Relaxed structures: R-3c LaAlO3(10-14) on F-43m ZnS(110)

1 cell of LaAlO3(10-14) on 2 of ZnS(110), with [1-210] along [001]; the film is strained by +0.5% and +0.4% in the plane and −0.1% along its normal. The learned potential PET-MAD placed the film on the substrate, for up to three pairs of terminations. DFT then relaxed up to 6 Å on each side of the interface, with the rest of the substrate held and the rest of the film rigid, and the same atoms of each slab alone.

The interface (14 Al, 14 La, 42 O, 20 S and 20 Zn atoms), relaxed in r2SCAN+rVV10:
110
Lattice="0 5.3705 0 -7.595 0 0 0 0 50.4" pbc="T T F"
S -3.799 4.121 6.716
S -0.002 4.121 6.716
Zn -5.699 3.067 7.282
Zn -1.902 3.067 7.282
Zn -7.593 5.366 8.657
Zn -3.796 5.366 8.657
S -5.695 1.343 8.758
S -1.898 1.343 8.758
S -7.594 4.047 10.615
S -3.796 4.047 10.615
Zn -5.695 2.696 10.664
Zn -1.898 2.696 10.664
Zn -3.798 0 12.535
Zn 0 0 12.535
S -5.696 1.343 12.535
S -1.899 1.343 12.535
Zn -5.696 2.685 14.434
Zn -1.899 2.685 14.434
S -3.798 4.028 14.434
S 0 4.028 14.434
Zn -3.798 0 16.332
Zn 0 0 16.332
S -5.696 1.343 16.332
S -1.899 1.343 16.332
Zn -5.696 2.685 18.231
Zn -1.899 2.685 18.231
S -3.798 4.028 18.231
S 0 4.028 18.231
Zn -3.796 0.003 20.124
Zn -0.004 0.006 20.12
S -5.696 1.339 20.128
S -1.901 1.345 20.136
Zn -5.697 2.665 22.04
S -3.797 4.012 22.01
S -0.005 4.008 21.998
Zn -1.902 2.654 22.064
Zn -7.572 5.359 23.842
Zn -3.828 5.355 23.864
S -5.7 1.407 23.971
S -1.903 1.369 23.993
O -7.555 4.264 25.501
O -3.853 4.258 25.54
La -1.9 3.06 26.487
La -5.706 3.01 26.561
Al -7.587 0.151 26.82
Al -3.822 0.169 26.837
O -5.706 0.391 26.843
O -1.908 0.145 26.852
O -3.717 1.802 27.691
O -0.104 1.724 27.778
O -7.51 4.321 28.134
O -3.895 4.403 28.222
La -1.889 0.218 29.348
O -5.704 2.75 29.327
Al -3.804 2.907 29.313
Al -0.016 2.917 29.312
O -1.914 3.004 29.342
La -5.721 0.224 29.395
O -3.719 1.438 30.53
O -0.102 1.549 30.642
O -7.522 4.237 30.681
O -3.896 4.117 30.799
O -1.91 0.084 32.015
Al -3.812 0.213 32.005
Al -0.014 0.213 32.005
O -5.714 0.343 31.992
La -5.714 2.898 32.005
La -1.916 2.896 32.005
O -3.732 1.63 33.261
O -7.509 4.165 33.263
O -0.1 1.482 33.414
O -3.914 4.319 33.416
La -5.721 0.211 34.672
La -1.923 0.213 34.673
O -5.715 2.769 34.682
Al -3.819 2.898 34.672
Al -0.022 2.898 34.672
O -1.924 3.029 34.66
O -3.719 1.479 35.931
O -7.536 4.315 35.929
O -0.124 1.634 36.083
O -3.905 4.167 36.082
O -1.925 0.084 37.35
Al -3.826 0.213 37.34
Al -0.029 0.213 37.34
O -5.728 0.343 37.327
La -5.728 2.898 37.34
La -1.93 2.896 37.34
O -7.539 4.119 38.542
O -3.748 1.566 38.666
O -3.911 4.243 38.659
O -0.111 1.45 38.781
La -5.716 0.24 39.967
La -1.956 0.243 40.009
O -5.729 2.778 40.001
Al -3.833 2.905 40.008
Al -0.029 2.892 40.009
O -1.93 2.983 40.02
O -7.556 4.391 41.116
O -3.907 4.318 41.193
O -3.783 1.59 41.451
O -0.077 1.656 41.538
Al -3.844 0.047 42.616
Al -0.019 0.068 42.59
O -1.941 0.275 42.731
La -5.726 2.964 42.71
La -1.937 2.989 42.746
O -5.72 0.398 42.778
O -3.845 3.924 43.707
O -0.02 3.942 43.657

The strained slab of R-3c LaAlO3(10-14) alone (14 Al, 14 La and 42 O atoms), relaxed in r2SCAN+rVV10:
70
Lattice="0 5.3705 0 -7.595 0 0 0 0 32" pbc="T T F"
O -3.819 3.923 7.012
O 0 3.91 6.963
O -1.902 0.255 7.944
O -5.714 0.374 7.886
La -5.71 2.926 7.937
La -1.903 2.944 7.896
Al -7.589 0.018 8.051
Al -3.824 0.038 8.075
O -3.769 1.634 9.119
O -0.051 1.576 9.192
O -7.518 4.304 9.476
O -3.891 4.371 9.55
La -1.892 0.218 10.649
O -1.913 2.962 10.621
La -5.721 0.221 10.697
O -5.706 2.748 10.671
Al -3.81 2.871 10.654
Al -0.011 2.886 10.655
O -3.715 1.423 11.879
O -0.109 1.537 11.987
O -7.534 4.215 12.011
O -3.883 4.093 12.126
O -1.911 0.063 13.342
Al -3.812 0.192 13.332
Al -0.015 0.193 13.332
O -5.714 0.323 13.32
La -5.714 2.877 13.332
La -1.916 2.876 13.332
O -3.732 1.609 14.589
O -7.51 4.144 14.59
O -0.1 1.462 14.742
O -3.915 4.298 14.743
La -5.721 0.191 15.999
La -1.924 0.192 16
O -5.715 2.748 16.009
Al -3.819 2.878 16
Al -0.022 2.877 16
O -1.924 3.008 15.987
O -3.719 1.459 17.258
O -7.537 4.294 17.256
O -0.124 1.613 17.41
O -3.905 4.147 17.409
O -1.925 0.063 18.677
Al -3.827 0.192 18.667
Al -0.029 0.193 18.667
O -5.729 0.323 18.655
La -5.728 2.877 18.667
La -1.93 2.876 18.667
O -7.539 4.098 19.869
O -3.748 1.545 19.993
O -3.912 4.223 19.986
O -0.111 1.43 20.108
La -5.716 0.22 21.294
La -1.956 0.222 21.337
O -5.73 2.757 21.328
Al -3.833 2.884 21.335
Al -0.029 2.872 21.337
O -1.93 2.962 21.347
O -7.556 4.37 22.443
O -3.907 4.298 22.52
O -3.783 1.57 22.778
O -0.077 1.635 22.866
Al -3.844 0.026 23.943
Al -0.02 0.048 23.918
La -5.727 2.943 24.038
O -1.941 0.254 24.058
O -5.721 0.378 24.106
La -1.937 2.969 24.073
O -3.845 3.904 25.035
O -0.02 3.921 24.984

The interface (14 Al, 14 La, 42 O, 20 S and 20 Zn atoms), relaxed in r2SCAN+rVV10:
110
Lattice="0 5.3705 0 -7.595 0 0 0 0 50.4" pbc="T T F"
S -3.799 4.121 6.662
S -0.002 4.121 6.662
Zn -5.699 3.067 7.228
Zn -1.902 3.067 7.228
Zn -7.593 5.366 8.603
Zn -3.796 5.366 8.603
S -5.695 1.343 8.704
S -1.898 1.343 8.704
Zn -5.695 2.696 10.61
Zn -1.898 2.696 10.61
S -7.594 4.047 10.561
S -3.796 4.047 10.561
Zn -3.798 0 12.481
Zn 0 0 12.481
S -5.696 1.343 12.481
S -1.899 1.343 12.481
Zn -5.696 2.685 14.38
Zn -1.899 2.685 14.38
S -3.798 4.028 14.38
S 0 4.028 14.38
Zn -3.798 0 16.279
Zn 0 0 16.279
S -5.696 1.343 16.279
S -1.899 1.343 16.279
Zn -5.696 2.685 18.177
Zn -1.899 2.685 18.177
S -3.798 4.028 18.177
S 0 4.028 18.177
Zn -3.8 0.062 20.035
S -5.739 1.323 20.054
S -1.86 1.324 20.056
Zn -0.003 5.286 20.14
S -3.802 3.982 21.834
Zn -5.69 2.682 21.927
Zn -1.915 2.68 21.931
S -0.005 4.042 22.158
Zn -0.007 0.59 23.752
S -5.478 1.327 23.79
S -2.131 1.326 23.797
Zn -3.808 5.037 23.833
O -3.811 3.909 25.481
O -0.002 1.381 25.838
La -5.667 2.528 26.545
La -1.907 2.544 26.541
Al -3.792 5.075 26.846
O -1.861 5.114 26.822
O -5.715 5.192 26.838
Al -7.591 5.337 26.943
O -3.758 1.351 27.698
O -7.56 3.623 27.772
O -3.821 3.979 28.258
O -0.037 0.921 28.428
O -5.686 2.415 29.38
Al -7.593 2.471 29.393
Al -3.798 2.505 29.378
O -1.905 2.555 29.4
La -1.898 5.147 29.441
La -5.683 5.169 29.434
O -3.743 1.02 30.578
O -7.528 3.966 30.588
O -0.061 1.312 30.926
O -3.874 3.704 30.866
La -5.704 2.488 32.079
La -1.906 2.487 32.079
O -1.907 5.041 32.066
Al -3.802 5.171 32.079
Al -0.005 5.172 32.079
O -5.698 5.301 32.089
O -3.702 1.22 33.337
O -7.519 3.755 33.335
O -0.107 1.065 33.49
O -3.888 3.902 33.488
O -5.711 2.356 34.734
Al -3.81 2.487 34.746
Al -0.012 2.486 34.746
La -5.711 5.172 34.746
La -1.913 5.173 34.746
O -1.908 2.616 34.756
O -3.729 1.069 36.003
O -7.507 3.905 36.005
O -0.097 1.217 36.156
O -3.912 3.751 36.157
La -5.718 2.488 37.413
La -1.921 2.487 37.414
O -1.921 5.041 37.401
Al -3.817 5.171 37.414
Al -0.019 5.172 37.414
O -5.713 5.301 37.424
O -3.742 1.284 38.6
O -7.555 3.687 38.598
O -0.091 1.021 38.879
O -3.878 3.95 38.88
O -5.722 2.414 40.083
Al -3.821 2.487 40.083
Al -0.025 2.485 40.083
O -1.924 2.557 40.097
La -5.727 5.181 40.062
La -1.931 5.165 40.064
O -3.791 0.99 41.157
O -7.58 3.982 41.156
O -0.059 1.255 41.67
O -3.862 3.717 41.671
Al -3.826 0.013 42.667
Al -0.026 4.958 42.665
La -5.733 2.48 42.814
La -1.936 2.496 42.812
O -1.933 5.137 42.772
O -5.731 5.207 42.78
O -3.815 1.481 43.752
O -0.02 3.489 43.753

The strained slab of R-3c LaAlO3(10-14) alone (14 Al, 14 La and 42 O atoms), relaxed in r2SCAN+rVV10:
70
Lattice="0 5.3705 0 -7.595 0 0 0 0 32" pbc="T T F"
O -0.001 1.468 6.987
O -3.801 3.496 6.986
La -5.683 2.477 7.914
La -1.886 2.488 7.912
O -1.888 5.137 7.963
O -5.686 5.197 7.97
Al -7.591 0.01 8.072
Al -3.79 4.954 8.072
O -3.758 1.255 9.055
O -7.561 3.71 9.055
O -0.033 0.98 9.583
O -3.823 3.984 9.582
O -5.694 2.411 10.632
O -1.896 2.553 10.646
Al -7.592 2.48 10.655
Al -3.797 2.484 10.655
La -5.688 5.175 10.671
La -1.891 5.16 10.673
O -3.739 1.012 11.85
O -7.525 3.953 11.851
O -0.064 1.283 12.144
O -3.875 3.681 12.142
La -5.703 2.483 13.332
La -1.906 2.482 13.332
O -1.906 5.036 13.32
Al -3.801 5.166 13.332
Al -0.004 5.167 13.332
O -5.697 5.296 13.342
O -3.701 1.215 14.59
O -7.519 3.75 14.588
O -0.106 1.06 14.743
O -3.887 3.897 14.742
O -5.71 2.351 15.987
Al -3.809 2.482 15.999
Al -0.011 2.481 15.999
O -1.907 2.611 16.009
La -5.71 5.167 16
La -1.912 5.168 15.999
O -3.728 1.065 17.256
O -7.506 3.9 17.258
O -0.096 1.212 17.409
O -3.911 3.746 17.41
La -5.717 2.483 18.667
La -1.92 2.482 18.667
O -1.92 5.036 18.655
Al -3.816 5.166 18.667
Al -0.018 5.167 18.667
O -5.712 5.296 18.677
O -3.741 1.279 19.853
O -7.554 3.682 19.851
O -0.091 1.016 20.132
O -3.878 3.945 20.133
O -5.721 2.409 21.336
Al -3.82 2.482 21.337
Al -0.024 2.48 21.336
La -5.726 5.176 21.315
La -1.931 5.16 21.317
O -1.923 2.552 21.35
O -3.791 0.985 22.41
O -7.579 3.977 22.409
O -0.058 1.25 22.923
O -3.861 3.712 22.924
Al -3.826 0.008 23.92
Al -0.025 4.954 23.919
O -1.932 5.132 24.026
O -5.73 5.202 24.034
La -5.732 2.475 24.068
La -1.935 2.491 24.065
O -3.814 1.476 25.006
O -0.019 3.484 25.006

The interface (14 Al, 14 La, 42 O, 20 S and 20 Zn atoms), relaxed in r2SCAN+rVV10:
110
Lattice="0 5.3705 0 -7.595 0 0 0 0 50.4" pbc="T T F"
S -3.799 4.121 6.65
S -0.002 4.121 6.65
Zn -5.699 3.067 7.215
Zn -1.902 3.067 7.215
Zn -7.593 5.366 8.59
Zn -3.796 5.366 8.59
S -5.695 1.343 8.691
S -1.898 1.343 8.691
S -7.594 4.047 10.548
S -3.796 4.047 10.548
Zn -5.695 2.696 10.598
Zn -1.898 2.696 10.598
Zn -3.798 0 12.468
Zn 0 0 12.468
S -5.696 1.343 12.468
S -1.899 1.343 12.468
Zn -5.696 2.685 14.367
Zn -1.899 2.685 14.367
S -3.798 4.028 14.367
S 0 4.028 14.367
Zn -3.798 0 16.266
Zn 0 0 16.266
S -5.696 1.343 16.266
S -1.899 1.343 16.266
Zn -5.696 2.685 18.164
Zn -1.899 2.685 18.164
S -3.798 4.028 18.164
S 0 4.028 18.164
Zn 0 0.064 20.024
S -5.655 1.324 20.041
S -1.938 1.326 20.045
Zn -3.796 5.284 20.132
S 0 3.98 21.817
Zn -5.706 2.68 21.919
Zn -1.885 2.676 21.929
S -3.795 4.042 22.147
Zn -3.796 0.6 23.738
S -5.922 1.326 23.778
S -1.669 1.326 23.797
Zn -7.591 5.033 23.818
O -7.59 3.912 25.463
O -3.81 1.407 25.82
La -5.752 2.53 26.551
La -1.917 2.553 26.556
O -1.964 5.096 26.798
Al -0.027 5.076 26.829
O -5.699 5.225 26.821
Al -3.822 5.352 26.921
O -0.081 1.329 27.728
O -3.876 3.653 27.8
O -7.575 3.962 28.213
O -3.758 0.952 28.383
O -5.731 2.396 29.378
Al -3.821 2.466 29.392
Al -0.021 2.534 29.379
O -1.914 2.591 29.397
La -5.72 5.182 29.432
La -1.917 5.165 29.443
O -0.09 1.106 30.661
O -3.9 3.907 30.658
O -3.743 1.245 30.842
O -7.524 3.798 30.781
La -5.717 2.497 32.079
La -1.919 2.496 32.079
O -1.92 5.05 32.066
Al -3.815 5.18 32.079
Al -0.018 5.181 32.079
O -5.711 5.31 32.089
O -3.715 1.229 33.337
O -7.532 3.764 33.335
O -0.12 1.074 33.49
O -3.901 3.911 33.488
O -5.724 2.365 34.734
Al -3.823 2.496 34.746
Al -0.025 2.495 34.746
La -5.724 5.181 34.747
La -1.926 5.182 34.746
O -1.921 2.625 34.756
O -3.742 1.079 36.003
O -7.52 3.914 36.005
O -0.11 1.226 36.156
O -3.925 3.76 36.157
La -5.731 2.497 37.414
La -1.934 2.496 37.414
O -1.934 5.05 37.401
Al -3.83 5.18 37.414
Al -0.032 5.181 37.414
O -5.726 5.31 37.424
O -0.118 1.21 38.68
O -3.9 3.777 38.679
O -3.744 1.107 38.8
O -7.555 3.882 38.797
O -5.724 2.401 40.082
Al -3.826 2.511 40.084
Al -0.03 2.479 40.084
O -1.925 2.588 40.098
La -5.732 5.185 40.066
La -1.934 5.179 40.068
O -0.075 1.017 41.195
O -3.882 3.971 41.196
O -3.776 1.239 41.639
O -7.566 3.751 41.639
Al -0.024 0.031 42.687
Al -3.825 4.958 42.686
La -5.711 2.486 42.811
La -1.913 2.507 42.809
O -1.917 5.128 42.795
O -5.714 5.231 42.806
O -0.041 1.507 43.769
O -3.836 3.479 43.77

The strained slab of R-3c LaAlO3(10-14) alone (14 Al, 14 La and 42 O atoms), relaxed in r2SCAN+rVV10:
70
Lattice="0 5.3705 0 -7.595 0 0 0 0 32" pbc="T T F"
O -3.814 1.485 6.971
O -0.014 3.479 6.971
La -5.732 2.475 7.918
La -1.934 2.489 7.915
O -1.931 5.127 7.939
O -5.729 5.207 7.949
Al -3.822 0.019 8.052
Al -0.027 4.945 8.052
O -0.073 1.231 9.087
O -3.862 3.733 9.086
O -3.77 1 9.541
O -7.578 3.964 9.542
O -5.72 2.391 10.63
O -1.922 2.571 10.648
Al -3.82 2.461 10.655
Al -0.021 2.503 10.655
La -5.719 5.17 10.669
La -1.922 5.164 10.671
O -0.089 1.092 11.934
O -3.9 3.871 11.932
O -3.742 1.197 12.059
O -7.522 3.767 12.058
La -5.717 2.482 13.332
La -1.92 2.481 13.333
O -1.92 5.035 13.32
Al -3.815 5.165 13.332
Al -0.018 5.166 13.332
O -5.711 5.295 13.342
O -3.715 1.214 14.591
O -7.533 3.749 14.589
O -0.12 1.059 14.743
O -3.901 3.896 14.742
O -5.725 2.35 15.988
Al -3.823 2.481 16
Al -0.025 2.48 16
O -1.921 2.61 16.01
La -5.724 5.166 16
La -1.927 5.167 16
O -3.742 1.063 17.256
O -7.52 3.899 17.258
O -0.111 1.211 17.409
O -3.925 3.745 17.411
La -5.731 2.482 18.667
La -1.934 2.481 18.668
O -1.934 5.035 18.655
Al -3.83 5.165 18.667
Al -0.033 5.166 18.667
O -5.726 5.295 18.677
O -0.118 1.195 19.934
O -3.9 3.762 19.933
O -3.744 1.092 20.053
O -7.555 3.867 20.051
O -5.724 2.386 21.336
Al -3.826 2.496 21.337
Al -0.03 2.464 21.337
La -5.732 5.17 21.319
La -1.935 5.164 21.321
O -1.925 2.572 21.352
O -0.075 1.002 22.449
O -3.883 3.956 22.45
O -3.776 1.224 22.892
O -7.566 3.736 22.892
Al -0.024 0.016 23.94
Al -3.825 4.943 23.94
O -1.917 5.113 24.049
La -5.711 2.471 24.065
La -1.913 2.492 24.063
O -5.714 5.216 24.06
O -0.042 1.492 25.023
O -3.836 3.464 25.023
